Relaxed structures: C2/c Y2MoO6(010) on Fm-3m ThO2(110)

1 cell of Y2MoO6(010) on 4 of ThO2(110), with [001] along [001]; the film is strained by +5.0% and +1.9% in the plane and −2.1% along its normal. The learned potential PET-MAD placed the film on the substrate, for up to three pairs of terminations. DFT then relaxed up to 6 Å on each side of the interface, with the rest of the substrate held and the rest of the film rigid, and the same atoms of each slab alone.

The interface (16 Mo, 176 O, 40 Th and 32 Y atoms), relaxed in r2SCAN+rVV10:
264
Lattice="0 5.5896 0 -15.8098 0 0 0 0 56" pbc="T T F"
O -11.857 1.472 7.511
O -7.904 1.472 7.511
O -3.952 1.472 7.511
O 0 1.472 7.511
O -11.857 4.104 7.514
O -7.905 4.104 7.514
O -3.952 4.104 7.514
O 0 4.104 7.514
Th -13.828 2.789 7.617
Th -9.876 2.789 7.617
Th -5.923 2.789 7.617
Th -1.971 2.789 7.617
Th -15.808 5.585 9.288
Th -11.856 5.585 9.288
Th -7.903 5.585 9.288
Th -3.951 5.585 9.288
O -13.831 1.411 9.413
O -9.879 1.411 9.413
O -5.926 1.411 9.413
O -1.974 1.411 9.413
O -13.833 4.168 9.414
O -9.881 4.168 9.414
O -5.928 4.168 9.414
O -1.976 4.168 9.414
O -11.858 1.395 11.388
O -7.906 1.395 11.388
O -3.954 1.395 11.388
O -0.001 1.395 11.388
Th -13.832 2.793 11.407
Th -9.879 2.793 11.407
Th -5.927 2.793 11.407
Th -1.974 2.793 11.407
O -11.858 4.188 11.386
O -7.906 4.188 11.386
O -3.953 4.188 11.386
O -0.001 4.188 11.386
Th -11.857 0 13.357
Th -7.905 0 13.357
Th -3.952 0 13.357
Th 0 0 13.357
O -13.833 1.397 13.357
O -9.881 1.397 13.357
O -5.929 1.397 13.357
O -1.976 1.397 13.357
O -13.833 4.192 13.357
O -9.881 4.192 13.357
O -5.929 4.192 13.357
O -1.976 4.192 13.357
O -11.857 1.397 15.333
O -7.905 1.397 15.333
O -3.952 1.397 15.333
O 0 1.397 15.333
Th -13.833 2.795 15.333
Th -9.881 2.795 15.333
Th -5.929 2.795 15.333
Th -1.976 2.795 15.333
O -11.857 4.192 15.333
O -7.905 4.192 15.333
O -3.952 4.192 15.333
O 0 4.192 15.333
Th -11.857 0 17.309
Th -7.905 0 17.309
Th -3.952 0 17.309
Th 0 0 17.309
O -13.833 1.397 17.309
O -9.881 1.397 17.309
O -5.929 1.397 17.309
O -1.976 1.397 17.309
O -13.833 4.192 17.309
O -9.881 4.192 17.309
O -5.929 4.192 17.309
O -1.976 4.192 17.309
O -11.857 1.397 19.285
O -7.905 1.397 19.285
O -3.952 1.397 19.285
O 0 1.397 19.285
Th -13.833 2.795 19.285
Th -9.881 2.795 19.285
Th -5.929 2.795 19.285
Th -1.976 2.795 19.285
O -11.857 4.192 19.285
O -7.905 4.192 19.285
O -3.952 4.192 19.285
O 0 4.192 19.285
Th -7.88 0.005 21.229
O -9.882 4.202 21.249
O -5.919 4.198 21.234
O -1.972 4.204 21.228
Th -3.945 5.571 21.249
Th -0.005 5.58 21.244
Th -11.879 0.003 21.258
O -13.762 1.405 21.279
O -9.918 1.418 21.266
O -5.973 1.393 21.272
O -1.963 1.391 21.273
O -13.833 4.186 21.279
O -7.872 4.186 23.137
O -15.693 1.366 23.206
O -3.994 1.367 23.212
Th -9.889 2.891 23.181
O -0.028 4.118 23.187
O -11.848 4.182 23.175
O -3.928 4.153 23.202
O -8.019 1.402 23.32
Th -13.832 2.812 23.317
Th -5.908 2.78 23.31
Th -1.988 2.757 23.299
O -11.816 1.385 23.495
O -9.832 4.323 24.925
O -1.955 1.247 24.978
O -13.766 4.338 25.007
O -5.955 4.261 25.061
Th -7.819 5.542 25.073
Th -0.061 5.513 25.069
Th -3.93 5.572 25.125
O -5.926 1.335 25.232
O -2.038 4.168 25.293
Th -11.823 5.49 25.256
O -14.064 1.444 25.745
O -9.97 1.083 26.25
O -10.956 3.44 27.264
O -15.804 5.361 27.335
O -3.428 0.539 27.396
O -7.87 5.525 27.483
O -12.727 5.449 27.628
O -5.801 3.785 27.806
Y -14.425 1.302 27.922
Y -9.595 1.542 28.32
Y -1.81 5.056 28.424
Y -4.481 1.976 28.494
Mo -11.825 4.167 28.575
Mo -7.007 4.661 28.756
O -13.236 3.114 29.077
O -7.975 3.199 29.302
O -10.898 0.007 29.388
O -2.947 3.291 29.375
O -5.782 0.337 29.473
O -0.543 0.923 29.639
O -8.291 0.333 29.937
O -10.775 3.049 29.892
O -0.238 3.861 30.009
O -3.307 0.416 30.129
O -13.878 0.593 30.153
O -5.407 3.323 30.345
Y -1.772 2.108 30.917
Mo -4.325 4.683 30.933
Mo -15.175 5.123 30.913
Y -7.117 1.741 31.202
Y -12.419 2.195 31.207
Y -9.748 4.77 31.262
O -13.939 4.178 31.842
O -3.118 3.988 32.04
O -5.505 5.449 32.01
O -0.524 0.121 32.157
O -11.203 0.684 32.212
O -8.274 3.304 32.213
O -11.194 3.484 32.628
O -8.332 0.523 32.654
O -3.141 1.191 32.707
O -0.536 2.853 32.704
O -13.929 1.416 32.948
O -5.562 2.616 32.948
Y -9.741 2.023 33.602
Y -7.108 4.608 33.66
Y -12.377 5.018 33.663
Mo -4.301 1.799 33.926
Mo -15.19 2.239 33.923
Y -1.841 4.816 33.891
O -5.44 0.556 34.65
O -14.049 3.477 34.65
O -0.174 0.881 34.815
O -3.508 3.159 34.816
O -10.872 0.512 34.974
O -8.62 3.534 34.972
O -2.968 0.507 35.254
O -0.713 3.532 35.252
O -8.075 0.881 35.407
O -11.418 3.167 35.408
O -13.348 0.559 35.575
O -6.143 3.476 35.573
Mo -12.206 1.801 36.295
Mo -7.283 2.238 36.301
Y -9.746 4.815 36.334
Y -1.839 2.023 36.62
Y -15.013 4.608 36.562
Y -4.475 5.022 36.565
O -6.021 1.414 37.274
O -13.468 2.616 37.276
O -11.05 1.194 37.517
O -8.438 2.85 37.521
O -0.398 0.543 37.598
O -3.281 3.496 37.597
O -3.279 0.702 38.002
O -0.399 3.338 38.002
O -8.441 0.058 38.078
O -11.046 3.986 38.082
O -6.024 4.211 38.323
O -13.467 5.411 38.322
Y -15.013 1.813 39.035
Y -4.472 2.224 39.038
Y -1.836 4.817 38.976
Y -9.746 2.021 39.265
Mo -12.206 4.593 39.3
Mo -7.285 5.034 39.297
O -6.144 0.682 40.024
O -13.345 3.351 40.024
O -11.413 0.364 40.19
O -8.079 3.676 40.189
O -0.715 0.739 40.347
O -2.967 3.307 40.349
O -8.617 0.738 40.626
O -10.873 3.302 40.628
O -3.514 0.372 40.783
O -0.17 3.676 40.781
O -14.048 0.681 40.948
O -5.444 3.354 40.95
Y -1.841 2.02 41.709
Mo -4.301 4.596 41.67
Mo -15.187 5.033 41.675
Y -7.108 1.813 41.937
Y -12.38 2.228 41.939
Y -9.744 4.817 41.994
O -13.926 4.208 42.648
O -5.563 5.411 42.65
O -0.533 0.056 42.896
O -3.145 3.989 42.891
O -11.186 0.701 42.972
O -8.303 3.338 42.972
O -8.277 0.528 43.395
O -0.516 2.886 43.404
O -11.204 3.474 43.425
O -3.128 1.22 43.558
O -13.927 1.338 43.696
O -5.54 2.673 43.709
Y -9.729 1.965 44.398
Y -7.064 4.571 44.372
Y -12.421 5.021 44.376
Mo -15.171 2.265 44.612
Mo -4.301 1.888 44.735
Y -1.855 4.979 44.692
O -5.434 0.567 45.315
O -13.883 3.319 45.41
O -3.43 3.333 45.502
O -0.218 1.044 45.552
O -10.81 0.236 45.675
O -8.395 3.367 45.656
O -0.558 3.749 45.926
O -3.022 0.711 46.182
O -8.129 0.696 46.334
O -10.937 2.753 46.369
O -5.93 3.245 46.384
O -13.238 0.29 46.565
Y -9.601 4.54 46.988
Mo -7.162 2.059 47.118
Mo -11.906 1.39 47.198
Y -4.518 4.92 47.163
Y -1.855 2.488 47.302
Y -14.633 3.96 47.427
O -6.037 1.036 48.026
O -12.902 2.55 48.099
O -3.155 3.849 48.215
O -10.93 0.463 48.33
O -8.148 2.953 48.257
O -0.083 2.738 48.405

The strained slab of C2/c Y2MoO6(010) alone (16 Mo, 96 O and 32 Y atoms), relaxed in r2SCAN+rVV10:
144
Lattice="0 5.5896 0 -15.8098 0 0 0 0 34.56" pbc="T T F"
O -15.774 5.502 6.718
O -10.814 3.274 6.779
O -8.062 0.172 6.852
O -3.046 1.064 6.898
O -12.795 5.349 7
O -5.951 3.859 7.088
Y -14.53 1.173 7.649
Y -1.748 5.284 7.794
Y -4.419 2.133 7.917
Mo -11.803 4.197 7.904
Mo -7.075 4.879 7.994
Y -9.509 1.76 8.104
O -13.131 3.096 8.538
O -5.847 0.493 8.713
O -10.839 5.566 8.734
O -8.039 3.505 8.767
O -2.926 3.519 8.917
O -0.454 0.975 9.163
O -8.305 0.582 9.446
O -10.704 3.043 9.424
O -0.125 3.866 9.522
O -3.334 0.543 9.594
O -13.785 0.542 9.678
O -5.333 3.373 9.777
Y -1.75 2.197 10.386
Mo -4.193 4.687 10.36
Mo -15.078 5.081 10.471
Y -6.967 1.782 10.714
Y -12.321 2.24 10.705
Y -9.636 4.769 10.693
O -13.837 4.15 11.385
O -5.437 5.481 11.377
O -3.026 4.021 11.537
O -0.427 0.118 11.676
O -11.105 0.691 11.66
O -8.174 3.325 11.69
O -8.216 0.542 12.146
O -11.089 3.506 12.121
O -3.039 1.21 12.187
O -0.434 2.871 12.184
O -13.826 1.435 12.428
O -5.46 2.634 12.428
Y -9.639 2.041 13.082
Y -7.006 4.627 13.14
Y -12.275 5.037 13.143
Mo -4.199 1.817 13.406
Mo -15.087 2.257 13.403
Y -1.739 4.834 13.371
O -5.338 0.575 14.13
O -13.947 3.496 14.13
O -0.072 0.899 14.295
O -3.406 3.177 14.296
O -10.769 0.531 14.454
O -8.518 3.552 14.452
O -2.865 0.526 14.733
O -0.61 3.551 14.732
O -7.973 0.899 14.887
O -11.316 3.185 14.888
O -13.246 0.578 15.055
O -6.041 3.494 15.053
Mo -12.104 1.819 15.775
Mo -7.18 2.256 15.781
Y -9.644 4.834 15.814
Y -14.911 4.627 16.042
Y -4.373 5.041 16.045
Y -1.737 2.041 16.1
O -5.919 1.432 16.754
O -13.366 2.634 16.755
O -10.948 1.212 16.997
O -8.335 2.869 17.001
O -0.296 0.562 17.078
O -3.179 3.514 17.077
O -3.177 0.72 17.482
O -0.297 3.356 17.482
O -8.339 0.076 17.558
O -10.943 4.004 17.561
O -5.921 4.229 17.803
O -13.364 5.429 17.802
Y -14.911 1.832 18.515
Y -4.37 2.242 18.517
Y -1.734 4.836 18.456
Y -9.644 2.039 18.745
Mo -12.104 4.612 18.78
Mo -7.182 5.052 18.777
O -6.042 0.701 19.504
O -13.243 3.369 19.504
O -11.311 0.382 19.67
O -7.977 3.694 19.669
O -0.613 0.757 19.827
O -2.865 3.325 19.829
O -8.515 0.756 20.106
O -10.77 3.321 20.108
O -3.411 0.391 20.263
O -0.068 3.694 20.261
O -13.946 0.699 20.428
O -5.341 3.373 20.429
Mo -4.199 4.614 21.15
Y -1.739 2.039 21.189
Mo -15.085 5.051 21.155
Y -7.006 1.832 21.417
Y -12.278 2.246 21.419
Y -9.642 4.836 21.474
O -13.824 4.227 22.128
O -5.461 5.429 22.13
O -0.431 0.074 22.375
O -3.043 4.007 22.371
O -11.083 0.719 22.452
O -8.2 3.357 22.452
O -8.175 0.546 22.875
O -0.413 2.904 22.884
O -11.102 3.493 22.904
O -3.026 1.239 23.038
O -13.824 1.357 23.176
O -5.438 2.691 23.189
Y -9.627 1.983 23.878
Y -6.962 4.589 23.852
Y -12.319 5.04 23.856
Mo -15.069 2.283 24.091
Mo -4.198 1.906 24.215
Y -1.753 4.997 24.171
O -5.332 0.585 24.795
O -13.781 3.337 24.89
O -0.116 1.062 25.032
O -3.328 3.351 24.982
O -8.293 3.385 25.136
O -10.707 0.254 25.155
O -0.456 3.767 25.405
O -2.92 0.729 25.662
O -8.026 0.715 25.814
O -10.835 2.772 25.849
O -5.828 3.264 25.864
O -13.136 0.308 26.045
Y -9.498 4.558 26.468
Mo -7.06 2.078 26.598
Y -4.416 4.938 26.643
Mo -11.804 1.408 26.678
Y -1.753 2.506 26.782
Y -14.531 3.979 26.907
O -5.935 1.054 27.506
O -12.799 2.568 27.579
O -8.046 2.971 27.737
O -3.052 3.868 27.694
O -10.827 0.481 27.81
O -15.791 2.757 27.885

The interface (16 Mo, 176 O, 40 Th and 32 Y atoms), relaxed in r2SCAN+rVV10:
264
Lattice="0 5.5896 0 -15.8098 0 0 0 0 56" pbc="T T F"
O -11.857 1.472 7.477
O -7.904 1.472 7.477
O -3.952 1.472 7.477
O 0 1.472 7.477
O -11.857 4.104 7.48
O -7.905 4.104 7.48
O -3.952 4.104 7.48
O 0 4.104 7.48
Th -13.828 2.789 7.583
Th -9.876 2.789 7.583
Th -5.923 2.789 7.583
Th -1.971 2.789 7.583
Th -15.808 5.585 9.254
Th -11.856 5.585 9.254
Th -7.903 5.585 9.254
Th -3.951 5.585 9.254
O -13.831 1.411 9.378
O -9.879 1.411 9.378
O -5.926 1.411 9.378
O -1.974 1.411 9.378
O -13.833 4.168 9.379
O -9.881 4.168 9.379
O -5.928 4.168 9.379
O -1.976 4.168 9.379
O -11.858 1.395 11.353
O -7.906 1.395 11.353
O -3.954 1.395 11.353
O -0.001 1.395 11.353
Th -13.832 2.793 11.372
Th -9.879 2.793 11.372
Th -5.927 2.793 11.372
Th -1.974 2.793 11.372
O -11.858 4.188 11.351
O -7.906 4.188 11.351
O -3.953 4.188 11.351
O -0.001 4.188 11.351
Th -11.857 0 13.322
Th -7.905 0 13.322
Th -3.952 0 13.322
Th 0 0 13.322
O -13.833 1.397 13.322
O -9.881 1.397 13.322
O -5.929 1.397 13.322
O -1.976 1.397 13.322
O -13.833 4.192 13.322
O -9.881 4.192 13.322
O -5.929 4.192 13.322
O -1.976 4.192 13.322
O -11.857 1.397 15.299
O -7.905 1.397 15.299
O -3.952 1.397 15.299
O 0 1.397 15.299
Th -13.833 2.795 15.299
Th -9.881 2.795 15.299
Th -5.929 2.795 15.299
Th -1.976 2.795 15.299
O -11.857 4.192 15.299
O -7.905 4.192 15.299
O -3.952 4.192 15.299
O 0 4.192 15.299
Th -11.857 0 17.275
Th -7.905 0 17.275
Th -3.952 0 17.275
Th 0 0 17.275
O -13.833 1.397 17.275
O -9.881 1.397 17.275
O -5.929 1.397 17.275
O -1.976 1.397 17.275
O -13.833 4.192 17.275
O -9.881 4.192 17.275
O -5.929 4.192 17.275
O -1.976 4.192 17.275
O -11.857 1.397 19.251
O -7.905 1.397 19.251
O -3.952 1.397 19.251
O 0 1.397 19.251
Th -13.833 2.795 19.251
Th -9.881 2.795 19.251
Th -5.929 2.795 19.251
Th -1.976 2.795 19.251
O -11.857 4.192 19.251
O -7.905 4.192 19.251
O -3.952 4.192 19.251
O 0 4.192 19.251
Th -11.874 0.009 21.206
O -13.852 1.373 21.2
O -9.883 1.379 21.176
O -5.924 1.385 21.208
O -13.854 4.186 21.237
O -9.84 4.189 21.229
O -5.876 4.169 21.238
Th -15.794 5.572 21.233
Th -7.929 5.584 21.183
Th -3.925 5.571 21.228
O -1.971 1.389 21.277
O -2.051 4.155 21.254
O -11.856 1.415 23.12
O -7.94 1.394 23.081
O -3.997 1.391 23.149
Th -5.93 2.7 23.139
O -15.779 1.418 23.206
Th -9.908 2.78 23.232
O -11.834 4.191 23.161
O -0.124 4.195 23.184
Th -1.936 2.704 23.284
Th -13.824 2.799 23.293
O -7.784 4.18 23.253
O -3.96 4.164 23.494
O -6.047 1.262 24.91
Th -8.03 0.009 25.016
O -2.073 1.069 24.954
O -9.861 1.297 24.995
O -13.855 4.307 25
Th -15.734 0.035 25.142
O -9.864 4.207 25.137
Th -11.856 5.561 25.061
Th -4.122 0.109 25.213
O -13.668 1.372 25.179
O -1.095 3.79 25.931
O -5.812 4.356 26.144
O -4.764 1.882 27.216
O -15.621 1.088 27.26
O -12.244 4.878 27.315
O -7.96 5.313 27.405
O -3.068 5.471 27.453
O -9.956 1.548 27.729
Y -0.729 2.936 27.832
Y -6.155 3.721 28.215
Y -13.921 0.294 28.309
Y -11.301 3.367 28.408
Mo -3.899 1.033 28.498
Mo -8.79 0.62 28.676
O -14.98 4.088 29.036
O -7.77 2.028 29.243
O -2.475 2 29.151
O -4.807 5.223 29.344
O -12.757 1.955 29.359
O -9.985 4.945 29.408
O -5.03 2.245 29.79
O -7.449 4.899 29.831
O -15.581 1.428 29.956
O -1.712 4.625 30.073
O -12.477 4.889 30.064
O -10.356 1.986 30.261
Mo -11.529 0.684 30.847
Y -14.041 3.203 30.768
Mo -0.762 0.273 30.898
Y -6.104 0.572 31.143
Y -3.488 3.141 31.096
Y -8.701 3.575 31.106
O -1.976 1.16 31.849
O -15.309 5.14 31.946
O -10.355 5.495 31.927
O -12.753 1.356 31.961
O -7.567 2.015 32.135
O -4.657 4.66 32.123
O -4.656 1.861 32.533
O -15.331 2.481 32.618
O -12.727 4.142 32.615
O -7.528 4.807 32.566
O -10.309 2.706 32.859
O -1.943 3.906 32.859
Y -6.122 3.312 33.513
Y -3.489 0.308 33.571
Y -8.758 0.719 33.574
Y -14.032 0.516 33.802
Mo -0.682 3.088 33.837
Mo -11.57 3.528 33.834
O -1.821 1.846 34.561
O -10.43 4.767 34.561
O -12.365 2.171 34.726
O -15.699 4.449 34.727
O -7.252 1.802 34.885
O -5.001 4.824 34.883
O -15.158 1.797 35.164
O -12.903 4.822 35.163
O -4.456 2.171 35.318
O -7.799 4.457 35.319
O -9.729 1.849 35.486
O -2.524 4.766 35.484
Y -6.127 0.515 36.245
Mo -8.587 3.091 36.206
Mo -3.663 3.528 36.212
Y -11.394 0.308 36.473
Y -0.856 0.723 36.476
Y -14.029 3.312 36.531
O -2.402 2.704 37.184
O -9.849 3.906 37.186
O -7.431 2.484 37.428
O -4.819 4.14 37.432
O -12.588 1.833 37.509
O -15.471 4.785 37.508
O -15.47 1.991 37.913
O -12.589 4.628 37.912
O -4.822 1.348 37.989
O -7.426 5.276 37.992
O -9.847 1.111 38.233
O -2.404 5.501 38.234
Y -14.027 0.517 38.887
Y -11.394 3.103 38.946
Y -0.853 3.513 38.948
Mo -8.587 0.293 39.211
Mo -3.665 0.734 39.208
Y -6.127 3.311 39.176
O -2.525 1.972 39.935
O -9.726 4.641 39.935
O -7.794 1.654 40.101
O -4.46 4.965 40.1
O -12.906 2.029 40.258
O -15.157 4.597 40.259
O -4.998 2.027 40.537
O -7.253 4.592 40.539
O -15.704 1.662 40.694
O -12.36 4.965 40.692
O -10.429 1.971 40.859
O -1.824 4.644 40.861
Mo -0.682 0.296 41.581
Mo -11.568 0.733 41.586
Y -14.032 3.31 41.62
Y -3.489 3.103 41.848
Y -8.761 3.517 41.85
Y -6.124 0.518 41.905
O -1.944 1.111 42.561
O -10.307 5.498 42.559
O -12.723 1.345 42.806
O -15.335 5.279 42.802
O -7.566 1.991 42.883
O -4.684 4.628 42.883
O -4.658 1.813 43.294
O -7.582 4.747 43.346
O -15.324 2.474 43.446
O -12.736 4.25 43.426
O -10.277 2.749 43.614
O -1.935 3.925 43.601
Y -3.482 0.261 44.312
Y -8.73 0.737 44.317
Y -6.099 3.228 44.323
Y -14.091 0.581 44.569
Mo -0.717 3.109 44.618
Mo -11.484 3.657 44.556
O -1.805 1.78 45.22
O -10.411 4.856 45.331
O -12.328 2.319 45.443
O -15.627 4.515 45.401
O -7.093 1.459 45.55
O -4.757 4.577 45.579
O -15.213 1.865 46.052
O -12.897 5.068 46.057
O -4.437 1.88 46.213
O -7.347 4.072 46.349
O -2.271 4.438 46.295
O -9.607 1.795 46.369
Y -5.945 0.227 46.916
Mo -3.488 3.241 47.031
Y -0.836 0.461 47.11
Y -11.575 0.926 47.099
Mo -8.246 2.729 47.228
Y -14.091 3.504 47.182
O -2.365 2.208 47.93
O -7.217 1.683 48.225
O -12.688 2.213 48.155
O -4.474 4.111 48.175
O -15.356 4.887 48.157
O -9.165 3.643 48.337

The strained slab of C2/c Y2MoO6(010) alone (16 Mo, 96 O and 32 Y atoms), relaxed in r2SCAN+rVV10:
144
Lattice="0 5.5896 0 -15.8098 0 0 0 0 34.56" pbc="T T F"
O -9.189 0.541 6.692
O -7.228 4.185 6.797
O -4.518 1.052 6.853
O -15.42 1.787 6.854
O -12.721 4.721 6.873
O -2.416 4.743 7.096
Y -14.126 0.43 7.813
Mo -8.258 5.227 7.798
Y -0.873 2.973 7.883
Y -11.586 3.438 7.897
Mo -3.532 0.183 7.997
Y -5.974 2.741 8.091
O -7.368 0.999 8.661
O -2.32 1.393 8.725
O -9.633 4.303 8.652
O -4.482 4.403 8.8
O -12.922 1.982 8.943
O -15.249 4.383 8.955
O -4.793 1.502 9.443
O -7.13 3.985 9.453
O -15.654 1.435 9.601
O -12.357 4.827 9.562
O -10.442 1.784 9.662
O -1.838 4.299 9.783
Mo -0.736 0.027 10.386
Mo -11.525 0.59 10.437
Y -14.11 3.098 10.42
Y -6.133 0.147 10.682
Y -3.502 2.762 10.694
Y -8.765 3.25 10.683
O -1.956 0.853 11.397
O -10.316 5.276 11.381
O -12.776 1.186 11.568
O -7.611 1.665 11.644
O -15.348 4.981 11.556
O -4.682 4.313 11.701
O -7.603 4.494 12.133
O -4.727 1.534 12.151
O -15.355 2.206 12.188
O -12.75 3.868 12.184
O -10.333 2.431 12.429
O -1.966 3.631 12.428
Y -3.512 0.034 13.141
Y -8.782 0.444 13.143
Y -6.145 3.038 13.082
Y -14.055 0.241 13.371
Mo -0.705 2.814 13.407
Mo -11.594 3.254 13.403
O -1.844 1.571 14.13
O -10.453 4.492 14.13
O -12.388 1.896 14.295
O -15.722 4.174 14.297
O -7.276 1.527 14.455
O -5.024 4.549 14.453
O -15.181 1.522 14.734
O -12.926 4.547 14.732
O -4.479 1.896 14.887
O -7.823 4.182 14.889
O -9.753 1.574 15.056
O -2.547 4.491 15.054
Y -6.15 0.241 15.815
Mo -8.61 2.816 15.776
Mo -3.687 3.253 15.782
Y -11.417 0.034 16.043
Y -0.879 0.448 16.045
Y -14.053 3.038 16.101
O -2.425 2.429 16.754
O -9.872 3.631 16.756
O -7.454 2.209 16.997
O -4.842 3.865 17.002
O -12.612 1.559 17.078
O -15.495 4.511 17.078
O -15.493 1.717 17.483
O -12.613 4.353 17.482
O -4.845 1.073 17.559
O -7.45 5.001 17.562
O -9.871 0.836 17.802
O -2.428 5.226 17.803
Y -14.05 0.243 18.457
Y -11.417 2.828 18.515
Y -0.877 3.239 18.518
Y -6.15 3.036 18.746
Mo -8.61 0.019 18.781
Mo -3.689 0.459 18.778
O -2.549 1.698 19.505
O -9.749 4.366 19.505
O -7.818 1.379 19.671
O -4.483 4.691 19.67
O -12.929 1.754 19.827
O -15.181 4.322 19.829
O -5.022 1.753 20.107
O -7.277 4.317 20.108
O -15.728 1.387 20.263
O -12.384 4.691 20.262
O -10.452 1.696 20.428
O -1.848 4.369 20.43
Mo -0.705 0.021 21.15
Mo -11.592 0.458 21.156
Y -14.055 3.035 21.189
Y -3.512 2.828 21.417
Y -8.784 3.243 21.42
Y -6.148 0.243 21.475
O -1.967 0.836 22.13
O -10.33 5.224 22.128
O -12.747 1.071 22.376
O -15.359 5.004 22.372
O -7.59 1.716 22.452
O -4.707 4.353 22.453
O -4.681 1.539 22.864
O -7.605 4.472 22.916
O -15.347 2.199 23.015
O -12.759 3.975 22.996
O -10.3 2.475 23.183
O -1.958 3.651 23.171
Y -8.754 0.462 23.887
Y -6.123 2.953 23.893
Y -3.505 5.576 23.882
Y -14.114 0.306 24.139
Mo -11.508 3.382 24.126
Mo -0.74 2.834 24.188
O -1.828 1.506 24.789
O -10.434 4.581 24.9
O -12.351 2.045 25.013
O -15.65 4.241 24.971
O -7.116 1.184 25.12
O -4.781 4.303 25.149
O -15.236 1.591 25.621
O -12.92 4.793 25.627
O -4.46 1.606 25.782
O -9.63 1.52 25.939
O -7.37 3.797 25.919
O -2.295 4.163 25.865
Y -5.969 5.542 26.485
Mo -3.511 2.966 26.601
Y -0.859 0.186 26.68
Y -11.598 0.651 26.668
Mo -8.27 2.455 26.798
Y -14.114 3.229 26.752
O -2.388 1.933 27.5
O -12.711 1.938 27.725
O -4.498 3.837 27.744
O -15.379 4.612 27.726
O -7.24 1.408 27.794
O -9.189 3.368 27.907
